Relaxed structures: Zr4CoPt

Superlattices of Zr4CoPt and Zr4CoIr were built with (001) interfaces. Each has n planes of Pt and then n of Ir, and n was varied. Each stands free: its atoms and lattice relaxed, so the two kinds of layer share one in-plane lattice. The two pure crystals are given unstrained, in the same structure.

Zr4CoPt (I422), relaxed in PBEsol (Quantum ESPRESSO):
{"group": "I422", "cell": {"a": 6.476, "c": 5.341}, "sites": [["Co", "2a", 0, 0, 0], ["Pt", "2b", 0, 0, 0.5], ["Zr", "8j", 0.1629, 0.3371, 0.75]]}

Zr8Co2IrPt (P422), 1 + 1 superlattice, relaxed in PBEsol (Quantum ESPRESSO):
{"group": "P422", "cell": {"a": 6.432, "c": 5.409}, "sites": [["Co", "1a", 0, 0, 0], ["Co", "1d", 0.5, 0.5, 0.5], ["Ir", "1c", 0.5, 0.5, 0], ["Pt", "1b", 0, 0, 0.5], ["Zr", "8p", 0.1672, 0.337, 0.7506]]}

Zr8Co2IrPt (P4212), 2 + 2 superlattice, relaxed in PBEsol (Quantum ESPRESSO):
{"group": "P42_12", "cell": {"a": 6.43, "c": 10.828}, "sites": [["Co", "2c", 0, 0.5, 0.3732], ["Co", "2c", 0, 0.5, 0.8768], ["Ir", "2c", 0, 0.5, 0.6245], ["Pt", "2c", 0, 0.5, 0.1253], ["Zr", "4e", 0.1622, 0.1622, 0], ["Zr", "4f", 0.1686, 0.1686, 0.5], ["Zr", "8g", 0.1629, 0.8323, 0.7507]]}

Zr4CoIr (I422), relaxed in PBEsol (Quantum ESPRESSO):
{"group": "I422", "cell": {"a": 6.386, "c": 5.494}, "sites": [["Co", "2a", 0, 0, 0], ["Ir", "2b", 0, 0, 0.5], ["Zr", "8j", 0.1686, 0.3314, 0.75]]}
